Relaxed surfaces of As12Nd11Se11 (Pm)

Miller indices refer to the conventional cell with roughly a = 50.1 Å, b = 4.0 Å, c = 4.1 Å, beta = 92.5°. A slab's termination, or an adsorbate's site, needn't be the most stable one. Unless it was free, the lattice is the bulk crystal's, which may come from another functional.

A (100) slab (As12Nd11Se11), relaxed in r2SCAN+rVV10 with the first 26 atoms held:
34
Lattice="3.9982 0 0 0 4.0674 0 0 0 63.4181" pbc="T T F"
Nd 0 3.929 13.613
Se 1.999 1.907 14.454
Se 0 3.942 16.702
Nd 1.999 1.897 17.546
As 1.999 3.824 20.004
As 0 2.195 20.094
Nd 0 0.054 22.553
Se 1.999 2.076 23.396
Se 0 0.042 25.644
Nd 1.999 2.087 26.486
As 1.999 0.16 28.945
As 0 1.788 29.035
Nd 0 3.929 31.493
Se 1.999 1.906 32.337
Se 0 3.939 34.585
Nd 1.999 1.893 35.425
As 1.999 3.817 37.888
As 0 2.191 37.974
Nd 0 0.048 40.426
Se 1.999 2.068 41.274
Se 0 0.025 43.539
Nd 1.999 2.066 44.348
As 0 1.493 46.785
As 1.999 4.003 46.793
As 0 2.04 49.129
Nd 1.999 0.002 49.975
Se 0 0.019 7.675
Nd 1.999 2.057 8.614
As 1.999 0.161 11.063
As 0 1.78 11.155
As 1.999 2.024 52.378
Se 0 4.056 52.381
Nd 0 2.026 54.791
Se 1.999 4.06 55.737

A (100) slab (As12Nd11Se11), relaxed in r2SCAN+rVV10 with the first 26 atoms held:
34
Lattice="3.9982 0 0 0 4.0674 0 0 0 63.4056" pbc="T T F"
As 0 2.04 13.35
Nd 1.999 0.002 14.197
As 1.999 2.022 16.606
Se 0 4.054 16.605
Nd 0 2.025 19.043
Se 1.999 4.06 19.879
Se 0 2.029 22.132
Nd 1.999 0.008 22.983
As 1.999 2.149 25.436
As 0 3.776 25.523
Nd 0 1.852 27.985
Se 1.999 3.897 28.825
Se 0 1.864 31.073
Nd 1.999 3.887 31.918
As 1.999 1.746 34.376
As 0 0.118 34.466
Nd 0 2.044 36.925
Se 1.999 4.066 37.767
Se 0 2.032 40.015
Nd 1.999 0.009 40.857
As 1.999 2.15 43.317
As 0 3.778 43.407
Nd 0 1.851 45.864
Se 1.999 3.896 46.709
Se 0 1.861 48.957
Nd 1.999 3.883 49.797
Se 0 0.034 7.681
Nd 1.999 2.077 8.6
As 0 1.482 11.007
As 1.999 3.994 11.03
As 0 0.115 52.347
As 1.999 1.735 52.254
Nd 0 2.012 54.797
Se 1.999 4.042 55.735
